Relaxed structures: TiZr on amorphous SiO2

The learned potential PET-MAD made the oxide and the electrode by melting and quenching. DFT then relaxed the atoms toward forces of 0.1 eV/Å.

A periodic stack of oxide and electrode (O68Si34Ti30Zr29), relaxed in r2SCAN:
161
Lattice="10.5 0 0 0 10.5 0 0 0 24.4571" pbc="T T T"
O 6.576 3.286 0.074
O 5.66 9.543 0.134
Si 4.254 6.049 0.23
O 8.076 0.031 0.3
O 9.745 3.229 0.394
O 3.433 4.65 0.413
Si 7.021 4.798 0.429
O 5.785 5.786 0.576
Si 4.336 10.417 0.569
Si 0.639 7.01 1.015
O 1.094 5.47 1.148
O 3.191 9.509 1.226
O 1.626 2.896 1.334
O 9.55 7.019 1.27
O 3.709 7.002 1.396
Si 2.252 4.396 1.499
Si 0.06 2.571 1.638
O 4.751 0.95 1.733
O 10.155 0.99 1.667
Si 8.602 0.497 1.77
O 7.948 4.959 1.759
Si 2.969 8.211 2.141
O 1.383 7.891 2.157
O 7.802 1.756 2.4
Si 8.585 6.319 2.359
O 7.376 7.358 2.62
O 5.611 3.234 2.659
O 8.482 9.765 2.81
Si 4.739 1.885 3.023
O 10.182 3.245 3.069
O 2.691 4.562 3.061
Si 6.918 2.61 3.457
Si 7.511 8.694 3.509
O 3.537 8.384 3.637
O 3.3 2.112 3.664
O 6.036 9.269 3.736
O 9.409 6.181 3.774
O 5.877 1.479 4.213
Si 2.854 3.549 4.336
O 7.654 3.582 4.44
Si 4.749 8.804 4.616
Si 10.227 3.298 4.71
O 8.203 8.224 4.938
O 1.4 3.249 5.034
Si 9.19 6.896 5.224
O 3.888 4.001 5.451
O 5.292 7.549 5.535
O 4.291 10.071 5.525
O 10.441 7.352 6.133
O 8.265 6.013 6.255
Ti 5.592 0.942 6.426
Zr 8.14 3.707 6.455
Si 4.411 7.074 7.05
Ti 0.542 2.977 7.084
Zr 7.037 7.859 7.087
Zr 4.38 4.25 7.413
Zr 3.383 9.582 7.411
Zr 8.533 0.625 7.745
Ti 0.257 8.524 7.721
Zr 9.824 5.824 8.03
Ti 6.433 2.423 8.582
Zr 2.332 6.512 8.561
Ti 6.006 10.12 8.859
Ti 3.806 1.515 8.982
Zr 0.808 0.767 9.095
Ti 9.362 3.057 9.165
Ti 8.471 8.425 9.37
Zr 1.713 3.808 9.63
Zr 5.233 7.449 9.624
Zr 7.45 5.357 9.77
Zr 2.754 9.26 10.282
Ti 7.88 1.231 10.623
Zr 4.686 3.923 10.585
Zr 0.319 7.411 10.859
Ti 10.007 4.71 11.368
Ti 9.966 10.053 11.402
Ti 3.115 6.458 11.568
Zr 5.193 0.837 11.795
Zr 2.374 1.612 11.755
Zr 7.24 8.815 11.751
Ti 10.143 2.202 12.206
Ti 7.493 3.557 12.256
Ti 5.953 5.927 12.321
Ti 4.526 8.512 12.643
Ti 2.114 4.251 12.796
Ti 8.634 6.249 13.069
Ti 2.065 9.377 13.307
Zr 7.8 0.823 13.533
Ti 4.871 3.423 13.489
Zr 0.988 6.696 14.011
Ti 9.589 8.94 13.951
Ti 9.792 4.171 14.2
Ti 3.568 1.254 14.326
Ti 6.934 7.664 14.399
Ti 0.737 0.752 14.454
Zr 4.037 6.252 14.558
Ti 6.818 4.858 14.814
Ti 5.315 9.712 15.093
Ti 1.637 3.249 15.236
Zr 6.258 1.975 15.774
Ti 9.121 6.744 15.757
Ti 3.062 8.572 16.007
Zr 9.472 2.031 16.122
Zr 7.891 9.711 16.295
Zr 4.202 3.736 16.356
Zr 0.478 8.743 16.41
Zr 2.529 0.905 16.912
Zr 1.733 5.912 16.914
Zr 5.794 7.379 16.957
O 7.213 1.11 17.755
Zr 5.36 10.431 18.08
Si 8.169 8.112 18.393
O 9.552 1.749 18.51
O 1.656 1.196 18.76
O 7.016 6.811 18.801
Si 8.005 1.638 19.09
O 1.722 5.647 19.246
Si 0.366 1.715 19.501
Si 3.746 1.704 19.497
O 5.357 2.201 19.588
O 7.662 3.12 19.625
O 3.133 3.281 19.607
O 5.73 4.901 19.887
O 5.889 9.637 19.887
O 0.557 3.24 20.039
O 8.322 8.581 20.023
Si 1.882 4.144 20.079
Si 6.189 3.396 20.267
Si 6.702 6.155 20.268
O 7.883 0.658 20.353
O 0.021 0.701 20.686
Si 2.033 6.454 20.73
O 3.47 7.142 20.675
Si 7.296 9.664 20.691
O 3.568 1.103 21.044
O 8.051 5.568 20.951
O 5.955 7.138 21.325
O 0.975 7.502 21.318
O 2.074 4.986 21.473
O 6.106 3.35 21.881
Si 4.488 7.572 21.871
O 4.299 9.158 22.107
Si 3.443 0.038 22.238
Si 0.435 0.304 22.185
O 7.267 9.462 22.328
O 1.889 10.135 22.258
Si 8.816 5.537 22.379
O 9.957 4.364 22.476
Si 0.126 7.962 22.648
O 10.079 9.496 22.633
O 9.349 7.012 22.651
O 8.363 2.369 22.77
O 0.336 1.713 23.007
Si 6.799 2.566 23.101
O 6.2 1.094 23.19
O 4.12 6.739 23.221
Si 9.783 2.935 23.258
O 7.784 5.266 23.56
O 3.719 0.643 23.721
Si 6.864 10.214 23.706
O 0.967 7.633 24.005

A periodic stack of oxide and electrode (O68Si34Ti30Zr29), relaxed in r2SCAN:
161
Lattice="10.5 0 0 0 10.5 0 0 0 26.7579" pbc="T T T"
O 2.322 6.595 0.099
O 6.864 6.873 0.483
O 5.413 4.644 0.554
Si 3.403 7.653 0.664
Si 5.204 3.094 0.97
O 7.327 9.434 1.066
O 6.68 2.479 1.206
O 9.271 3.353 1.173
Si 0.186 4.146 1.216
Si 5.837 5.992 1.352
O 1.479 3.209 1.508
O 2.712 8.809 1.548
O 4.494 6.876 1.586
Si 8.109 2.549 1.967
O 8.656 1.034 2.096
O 2.529 0.913 2.17
O 4.139 3.04 2.196
Si 2.616 2.507 2.418
O 0.042 5.273 2.373
Si 7.982 10.091 2.381
O 6.585 5.576 2.728
Si 2.51 9.889 2.718
O 9.094 9.047 2.901
O 7.773 3.266 3.389
O 1.091 9.611 3.416
O 6.874 10.354 3.519
O 3.677 9.735 3.829
Si 7.338 4.748 3.909
Si 10.298 5.706 3.912
Si 10.303 8.823 3.938
O 2.312 2.895 3.959
O 0.106 7.269 4.093
O 8.747 5.449 4.343
O 0.912 4.971 4.825
O 10.495 1.455 4.852
Si 2.161 4.008 5.133
O 6.28 4.646 5.13
Si 6.67 10.404 5.122
Si 3.855 10.293 5.337
O 5.242 0.659 5.394
O 3.563 4.766 5.352
O 9.875 9.425 5.397
O 6.497 8.882 5.633
O 2.513 0.617 5.722
Si 9.569 0.465 5.803
O 7.974 0.685 5.793
Si 1.229 1.541 5.957
Si 5.013 5.11 6.04
O 5.102 6.716 6.318
O 1.682 3.035 6.378
O 3.972 9.05 6.379
Si 5.53 8.281 6.866
O 0.144 0.83 7.098
O 5.042 4.469 7.521
Ti 3.272 9.015 8.408
Zr 4.771 6.377 8.785
Zr 7.932 6.992 8.892
Zr 10.388 9.21 8.958
Ti 1.026 1.656 9.104
Ti 4.956 3.389 9.205
Ti 6.046 9.039 9.281
Ti 2.227 4.311 9.67
Zr 4.012 0.802 9.901
Ti 2.006 7.225 9.908
Ti 6.869 1.362 10.189
Ti 10.164 6.521 10.241
Ti 10.263 3.716 10.651
Zr 7.409 4.225 10.75
Ti 9.792 1.028 10.873
Ti 1.739 10.113 10.867
Ti 4.084 8.463 10.982
Zr 8.398 9.104 11.101
Ti 6.404 6.999 11.203
Zr 4.204 5.303 11.52
Zr 2.069 2.531 11.812
Ti 1.417 5.46 12.15
Zr 5.201 2.594 12.204
Ti 0.53 8.245 12.332
Ti 5.89 10.239 12.338
Zr 8.81 6.366 12.591
Zr 7.903 1.899 12.94
Ti 0.296 0.722 13.301
Ti 3.076 7.504 13.337
Zr 3.19 0.111 13.434
Ti 6.525 4.917 13.462
Zr 10.02 3.776 13.666
Zr 5.91 7.789 13.999
Zr 8.789 9.197 14.15
Zr 3.428 4.669 14.402
Ti 1.679 2.297 14.929
Zr 0.749 6.436 14.96
Ti 6.816 0.114 15.139
Ti 4.853 2.19 15.181
Zr 1.223 9.607 15.698
Zr 9.477 1.446 15.849
Zr 7.358 3.607 15.841
Zr 8.336 6.621 15.765
Ti 4.406 9.819 15.781
Ti 3.19 7.427 16.134
Ti 5.439 5.836 16.225
Ti 2.976 1.583 16.996
Ti 2.586 4.799 17.045
Zr 10.318 4.007 17.066
Ti 6.289 8.291 17.1
Zr 9.127 9.435 17.393
Zr 5.843 0.866 17.569
Zr 1.012 7.069 18.003
Zr 4.955 3.572 18.06
Ti 0.602 1.187 18.222
Zr 7.323 5.473 18.253
Ti 4.173 6.59 18.43
Zr 3.075 9.532 18.355
Zr 8.449 2.184 18.636
O 8.999 4.326 19.147
Si 9.138 7.948 19.556
O 10.288 6.523 19.768
O 2.521 9.716 20.304
O 1.103 1.574 20.374
Si 9.706 5.139 20.366
O 0.428 4.217 20.909
Si 1.815 0.273 21.217
O 9.237 2.25 21.25
O 9.304 8.237 21.223
Si 0.311 2.674 21.325
O 8.623 5.412 21.542
O 6.704 2.163 21.94
O 0.542 10.184 22.034
O 2.877 1.05 22.188
Si 9.637 9.404 22.248
O 8.385 10.445 22.155
Si 8.18 1.506 22.256
O 3.585 6.316 22.288
O 6.404 6.709 22.376
O 3.298 3.703 22.735
O 0.908 2.558 22.832
Si 7.696 5.802 22.802
Si 2.5 2.329 23.108
Si 4.95 6.847 23.076
Si 6.769 2.894 23.439
O 7.06 4.454 23.415
Si 3.358 5.15 23.462
O 4.742 8.355 23.605
O 8.176 2.091 23.798
O 9.678 8.88 23.769
O 8.547 6.515 23.969
O 4.728 5.673 24.236
O 5.487 2.553 24.316
O 2.165 5.178 24.545
O 2.9 1.973 24.626
Si 9.5 7.598 24.707
O 4.726 0.115 24.958
O 0.454 6.995 25.009
Si 5.013 9.046 25.039
Si 4.41 1.669 25.129
O 6.555 8.79 25.421
Si 1.359 5.904 25.754
O 8.906 8.043 26.147
O 4.087 8.37 26.16
O 0.431 4.835 26.535
O 4.481 2.163 26.642
Si 7.413 8.286 26.689

A periodic stack of oxide and electrode (O68Si34Ti30Zr29), relaxed in r2SCAN:
161
Lattice="10.5 0 0 0 10.5 0 0 0 26.304" pbc="T T T"
O 5.474 8.883 0.224
O 7.858 8.302 0.869
O 3.186 0.024 1.29
O 6.813 0.394 1.322
Si 5.796 1.66 1.265
Si 9.373 7.895 1.268
Si 6.623 9.255 1.298
O 9.915 6.365 1.481
O 6.446 3.163 1.559
O 2.117 6.333 2.088
O 0.667 4.161 2.154
O 4.212 4.67 2.197
O 1.338 1.626 2.29
Si 0.608 5.758 2.382
Si 2.209 0.282 2.547
O 4.66 1.96 2.457
O 1.156 9.571 2.604
Si 5.228 3.496 2.653
O 9.474 8.542 2.76
O 6.308 8.937 2.836
Si 3.486 5.961 2.889
O 4.548 7.151 3.013
Si 0.898 2.909 3.138
Si 10.482 9.386 3.708
Si 5.823 7.764 3.822
O 0.281 6.091 3.931
O 10.011 2.737 3.968
O 2.801 0.244 4.05
O 2.191 3.178 4.117
O 6.979 6.639 4.106
O 9.761 0.239 4.213
O 5.646 3.82 4.181
O 3.075 5.615 4.426
O 7.636 1.545 4.821
O 4.983 1.12 4.949
Si 9.264 1.614 4.889
O 0.55 8.756 5.068
Si 2.532 4.322 5.212
O 5.446 8.428 5.221
Si 3.541 0.568 5.428
Si 10.451 5.685 5.447
O 8.876 5.242 5.503
Si 7.519 6.192 5.596
Si 6.356 1.288 5.771
Si 5.476 3.989 5.784
O 1.093 4.588 5.923
O 3.847 3.955 6.171
O 6.279 5.305 6.234
O 2.678 1.555 6.409
O 9.668 1.931 6.437
O 0.213 6.855 6.528
O 7.844 7.475 6.477
O 3.825 9.82 6.458
O 6.104 2.706 6.579
Si 0.319 8.641 6.734
O 6.411 10.479 6.747
Si 5.333 9.013 6.767
Ti 0.886 1.265 7.229
Ti 3.466 2.637 8.111
Ti 8.229 8.067 8.243
Zr 9.285 2.974 8.452
Zr 0.16 6.471 8.702
Zr 3.088 10.01 8.656
Zr 6.357 0.251 9.099
Zr 5.345 7.441 9.091
Zr 0.124 9.491 9.133
Ti 1.68 4.258 9.624
Ti 1.192 1.744 9.693
Ti 7.87 5.991 9.931
Ti 2.576 7.467 10.338
Ti 8.814 0.752 10.384
Ti 4.118 4.543 10.511
Ti 4.095 1.743 10.581
Zr 6.893 3.18 10.655
Ti 9.729 4.552 10.887
Ti 7.381 8.701 10.914
Ti 4.602 9.418 10.925
Zr 9.992 7.501 11.388
Ti 1.499 0.156 11.508
Ti 6.72 0.697 12.059
Zr 5.033 6.951 12.09
Zr 1.859 5.57 12.203
Ti 2.153 2.855 12.336
Zr 9.838 2.326 12.467
Ti 9.365 10.024 12.83
Zr 7.534 5.323 12.957
Zr 3.877 0.422 13.104
Zr 4.994 3.426 13.103
Zr 2.035 8.323 13.24
Zr 6.379 9.142 13.961
Ti 1.139 0.613 14.053
Ti 0.05 4.794 14.227
Ti 7.566 2.34 14.298
Zr 9.291 7.58 14.315
Ti 3.906 5.835 14.462
Ti 10.065 2.329 15.447
Zr 2.483 3.394 15.504
Ti 3.94 8.289 15.479
Ti 5.718 1.14 15.609
Ti 8.318 4.773 15.72
Ti 6.523 6.819 15.676
Zr 8.512 10.327 15.748
Zr 3.161 0.417 15.927
Ti 1.638 6.637 16.029
Ti 0.579 9.276 16.08
Zr 5.514 3.987 16.162
Ti 10.461 4.294 17.094
Ti 4.296 6.452 17.163
Zr 7.813 2.237 17.296
Zr 9.498 7.208 17.271
Zr 5.888 9.306 17.437
Zr 1.088 1.481 17.681
Zr 4.237 2.086 17.997
Zr 2.46 8.852 18.08
Zr 2.399 4.748 18.231
Zr 7.172 5.569 18.193
Si 9.515 9.948 18.22
O 9.026 8.713 19.413
O 6.433 9.39 19.407
O 10.431 0.476 19.477
O 7.147 6.919 20.144
O 2.459 8.546 20.095
Si 7.578 8.587 20.156
O 2.947 5.945 20.54
O 5.439 5.037 20.925
Si 0.227 0.829 21.019
O 0.681 2.407 21.039
Si 3.142 7.531 21.069
O 4.783 7.609 21.125
O 3.085 3.508 21.187
Si 5.995 6.542 21.26
Si 3.879 4.893 21.404
O 7.62 8.88 21.772
O 1.337 0.011 21.952
Si 1.682 3.228 22.002
O 9.54 0.474 22.123
O 0.97 4.597 22.569
O 2.635 7.539 22.627
O 6.617 6.709 22.739
O 3.953 5.341 22.963
Si 7.123 8.21 23.17
Si 0.205 10.357 23.151
O 2.154 2.403 23.3
O 0.126 8.842 23.676
Si 3.222 6.553 23.788
O 5.936 9.059 23.882
Si 0.761 5.052 24.146
O 10.133 6.213 24.325
O 8.273 8.027 24.27
O 0.333 0.904 24.4
Si 9.827 7.801 24.633
Si 1.305 2.183 24.663
O 2.098 5.809 24.672
O 4.161 7.378 24.797
O 0.559 3.626 24.95
Si 4.825 8.837 25.047
O 3.686 10.009 25.035
O 2.348 1.752 25.804
Si 3.513 0.691 26.143
O 4.935 1.482 26.209
O 10.146 8.252 26.165
